Relaxed point defects in MgBeSn2P4 (I-4)

Each is one defect in a periodic cell, named by the atoms that it adds and removes. Nearby atoms may have rearranged, and its site needn't be the most stable one. Unless it was free, the lattice is the bulk crystal's, which may come from another functional.

Bi in place of one Sn atom (Be6BiMg6P24Sn11, charge -1), loosely relaxed in r2SCAN:
48
Lattice="2.8059 -8.4177 -5.6696 2.8059 8.4177 -5.6696 8.4177 -2.8059 5.6696" pbc="T T T"
Be 5.592 -2.769 -8.505
Sn 8.407 -0.014 -8.508
Be 5.58 2.805 -8.486
P 4.353 -4.046 -7.186
P 6.891 -1.596 -7.212
P 4.35 1.52 -7.176
Sn 5.578 -5.638 -5.66
Sn 5.656 -0.04 -5.689
Sn 11.196 0.01 -5.677
Mg 8.425 -2.806 -5.641
P 7.324 1.109 -4.264
P 3.873 4.512 -4.29
P 4.064 -1.256 -4.155
P 4.033 -6.88 -4.114
P 7.124 -4.348 -4.142
P 12.801 -4.346 -4.133
P 9.674 -1.259 -4.132
Be 8.426 -5.603 -2.857
Sn 11.236 -2.807 -2.873
Be 2.763 0.005 -2.87
Bi 5.615 2.83 -2.902
Sn 5.581 -2.806 -2.835
Be 8.417 -0.051 -2.844
Sn 11.182 2.795 -2.844
P 7.155 -6.866 -1.563
P 1.495 -1.231 -1.589
P 9.637 1.249 -1.558
P 9.707 -9.917 -1.529
P 4.029 -4.326 -1.505
P 9.683 -4.339 -1.535
P 7.124 -1.263 -1.526
P 3.958 1.161 -1.443
P 7.274 4.477 -1.413
Mg 11.2 0.015 -0.057
Mg 5.614 -5.618 -0.037
Mg 11.21 -5.605 -0.002
Sn 8.412 -2.799 -0.01
Sn 2.737 -2.743 -0.021
Mg 5.592 0 0.016
Sn 8.454 2.825 0.002
P 9.939 -7.147 1.525
P 6.855 -4.065 1.507
P 4.337 -1.549 1.53
P 9.951 -1.508 1.5
P 6.886 1.559 1.506
Be 5.646 -2.778 2.844
Sn 8.432 0.04 2.828
Mg 8.413 -2.801 5.661

Bi in place of one Sn atom (Be16BiMg16P64Sn31, charge +1), relaxed in r2SCAN:
128
Lattice="11.2236 11.2236 0 -11.2236 11.2236 0 0 11.2236 11.3392" pbc="T T T"
Mg 5.613 5.616 0.001
Sn -2.808 8.405 0
Sn 2.813 8.407 0.009
Mg 0.032 11.198 0.03
Mg 5.615 11.225 0
Sn -2.839 14.037 0.037
Sn 2.835 14.01 0.033
Mg -0.027 16.862 0.031
Sn -2.812 19.638 0.01
Sn 2.807 19.636 -0.001
P -1.27 4.078 1.515
P 1.254 7.149 1.528
P -4.361 7.151 1.53
P -6.876 9.687 1.513
P -1.278 9.686 1.521
P 4.347 9.693 1.517
P -9.967 12.762 1.53
P 1.257 12.765 1.538
P 6.866 12.764 1.529
P -6.88 15.301 1.514
P -1.272 15.299 1.526
P 4.357 15.311 1.529
P -4.358 18.371 1.533
P 1.263 18.377 1.535
P -1.267 20.916 1.516
P -4.372 12.75 1.55
Be -0.006 2.816 2.826
Sn -2.815 5.613 2.825
Sn 2.807 5.618 2.822
Be -5.617 8.428 2.836
Be 0.001 8.432 2.83
Be 5.607 8.427 2.833
Sn -8.421 11.222 2.822
Sn -2.811 11.22 2.845
Sn 2.806 11.22 2.841
Sn 8.405 11.221 2.825
Be -5.624 14.046 2.842
Be -0.005 14.039 2.842
Be 5.613 14.038 2.839
Sn -2.816 16.844 2.845
Sn 2.802 16.84 2.841
Be -0.011 19.647 2.83
P -1.275 7.16 4.13
P 1.273 9.679 4.147
P -6.876 12.748 4.14
P -1.266 12.758 4.144
P 4.344 12.764 4.143
P -9.953 15.293 4.136
P -4.337 15.289 4.15
P 1.274 15.292 4.147
P 6.885 15.298 4.146
P -6.882 18.374 4.139
P -1.266 18.373 4.147
P 4.347 18.375 4.147
P -4.336 20.899 4.144
P 1.285 20.888 4.132
P -1.266 23.984 4.134
P -4.338 9.672 4.152
Sn 0.019 5.634 5.64
Mg 8.398 14.007 5.642
Mg -8.387 14.066 5.637
Sn -0.016 22.409 5.637
Mg -2.799 8.422 5.673
Mg 2.812 8.423 5.665
Sn 0.004 11.216 5.675
Mg -2.799 14.033 5.67
Mg 2.807 14.03 5.67
Sn -5.607 16.837 5.663
Sn -0.002 16.824 5.674
Sn 5.611 16.827 5.675
Mg -2.804 19.644 5.667
Mg 2.809 19.638 5.672
Sn -5.614 22.434 5.661
Sn 5.618 22.436 5.675
P 1.607 23.664 7.119
P -1.55 9.957 7.202
P -4.07 12.496 7.187
P 1.54 12.496 7.188
P -7.15 15.568 7.198
P -1.55 15.567 7.203
P 4.06 15.568 7.202
P -9.688 18.112 7.186
P -4.07 18.108 7.186
P 1.54 18.105 7.186
P 7.154 18.108 7.184
P -7.162 21.181 7.2
P -1.543 21.181 7.205
P 4.063 21.175 7.199
P -4.082 23.72 7.182
P -1.604 26.846 7.151
Sn -0.007 8.427 8.504
Be -2.809 11.234 8.505
Be 2.801 11.234 8.503
Sn -5.606 14.033 8.503
Sn -0.005 14.03 8.502
Sn 5.597 14.026 8.502
Be -2.81 16.844 8.503
Be 2.8 16.844 8.505
Be -8.4 16.86 8.477
Be 8.401 16.867 8.531
Sn -5.618 19.641 8.49
Sn -0.003 19.631 8.502
Sn 5.609 19.64 8.516
Be -2.837 22.441 8.48
Be 2.818 22.433 8.528
Bi -0.004 25.248 8.505
P -1.531 12.483 9.815
P -4.071 15.568 9.812
P 1.538 15.567 9.81
P -7.144 18.094 9.82
P -1.533 18.093 9.816
P 4.078 18.094 9.816
P -9.685 21.181 9.812
P -4.078 21.177 9.817
P 1.536 21.168 9.814
P 7.151 21.18 9.813
P -7.146 23.706 9.817
P 4.08 23.716 9.814
P -4.076 26.783 9.812
P -1.531 29.33 9.822
P -1.594 23.643 9.88
P 1.589 26.853 9.866
Mg 0.001 11.228 11.337
Sn 2.804 14.024 11.337
Mg -5.604 16.837 11.336
Mg 0.004 16.834 11.337
Mg -5.615 22.449 11.336
Sn 8.419 25.242 11.338

Bi in place of one Sn atom (Be16BiMg16P64Sn31, atomic moments summing to 0.5 μB), relaxed in r2SCAN:
128
Lattice="11.2236 11.2236 0 -11.2236 11.2236 0 0 11.2236 11.3392" pbc="T T T"
Mg 0.003 0.001 -0.001
Mg 0.004 5.613 -0.001
Sn 2.809 8.405 0.001
Mg 0.016 11.213 0.018
Mg 5.617 11.226 0.001
Sn -8.42 14.023 -0.001
Sn -2.834 14.01 0.013
Sn 2.839 14.038 0.018
Sn 8.417 14.021 0
Mg -5.61 16.834 0.001
Mg -0.004 16.845 0.019
Sn -2.81 19.635 0.001
P -1.268 4.078 1.518
P 1.262 7.148 1.531
P -4.349 7.152 1.528
P -6.881 9.687 1.514
P -1.274 9.689 1.521
P 4.345 9.689 1.518
P -9.963 12.758 1.532
P -4.372 12.756 1.548
P 1.272 12.77 1.527
P 6.878 12.754 1.536
P -6.887 15.304 1.523
P -1.276 15.289 1.515
P 4.372 15.305 1.539
P -4.352 18.368 1.532
P 1.268 18.37 1.535
P -1.267 20.909 1.516
Be -0.003 2.815 2.833
Sn -2.807 5.617 2.834
Sn 2.798 5.612 2.844
Be -5.615 8.427 2.831
Be 0.001 8.436 2.823
Be 5.609 8.425 2.832
Sn -2.812 11.224 2.841
Sn 2.807 11.227 2.834
Be -5.621 14.042 2.837
Be -0.001 14.037 2.831
Be 5.619 14.034 2.838
Sn -2.809 16.828 2.835
Sn 2.811 16.833 2.841
Be -0.004 19.639 2.823
Sn -2.801 22.441 2.841
Sn 2.803 22.441 2.835
P -1.274 7.182 4.119
P -4.345 9.679 4.146
P 1.274 9.681 4.141
P -6.875 12.758 4.135
P -1.267 12.764 4.141
P 4.348 12.763 4.143
P -4.342 15.288 4.146
P 1.273 15.287 4.144
P 6.88 15.295 4.137
P -6.88 18.375 4.144
P -1.268 18.369 4.138
P 4.351 18.373 4.144
P -4.34 20.898 4.145
P 1.276 20.873 4.124
P -1.254 23.976 4.146
P -9.967 15.297 4.153
Sn -0.023 5.64 5.646
Mg -8.402 14.039 5.649
Mg 8.405 14.02 5.642
Sn 0.014 22.405 5.65
Mg -2.805 8.426 5.668
Mg 2.806 8.419 5.667
Sn -0.001 11.217 5.665
Sn 5.607 11.212 5.664
Mg -2.802 14.03 5.668
Mg 2.809 14.029 5.668
Sn -5.611 16.829 5.666
Sn -0.002 16.825 5.665
Sn 5.614 16.828 5.671
Mg -2.801 19.639 5.666
Mg 2.81 19.636 5.667
Sn 5.609 22.44 5.67
P 1.647 23.613 7.109
P -1.665 26.894 7.112
P -1.542 9.953 7.203
P -4.073 12.493 7.187
P 1.537 12.494 7.186
P -7.153 15.564 7.198
P -1.544 15.563 7.202
P 4.066 15.565 7.2
P -9.692 18.105 7.186
P -4.074 18.106 7.184
P 1.535 18.104 7.186
P 7.142 18.12 7.188
P -7.158 21.175 7.198
P -1.541 21.172 7.2
P 4.071 21.165 7.2
P -4.078 23.716 7.18
Be -2.807 11.23 8.504
Be 2.805 11.233 8.5
Sn -0.001 14.027 8.508
Sn 5.61 14.029 8.503
Be -2.81 16.843 8.5
Be 2.804 16.845 8.502
Be -8.389 16.866 8.494
Be 8.392 16.878 8.509
Sn -5.614 19.64 8.505
Sn -0.001 19.635 8.511
Sn 5.61 19.641 8.509
Be -2.839 22.434 8.49
Be 2.825 22.421 8.511
Sn 5.612 25.249 8.506
Bi -0.005 25.255 8.5
Sn -0.002 30.864 8.511
P -1.535 12.483 9.816
P -4.071 15.566 9.811
P 1.539 15.568 9.811
P -7.135 18.1 9.814
P -1.536 18.092 9.815
P 4.079 18.092 9.817
P -9.683 21.182 9.812
P -4.083 21.175 9.809
P 1.541 21.173 9.817
P 7.151 21.181 9.815
P -7.147 23.709 9.814
P 4.078 23.708 9.817
P -4.074 26.791 9.811
P -1.536 29.319 9.822
P -1.629 23.601 9.89
P 1.639 26.892 9.891
Mg -5.603 16.837 11.338
Sn -2.806 19.637 11.333
Mg -5.612 22.449 11.337
Sn 2.805 30.855 11.334
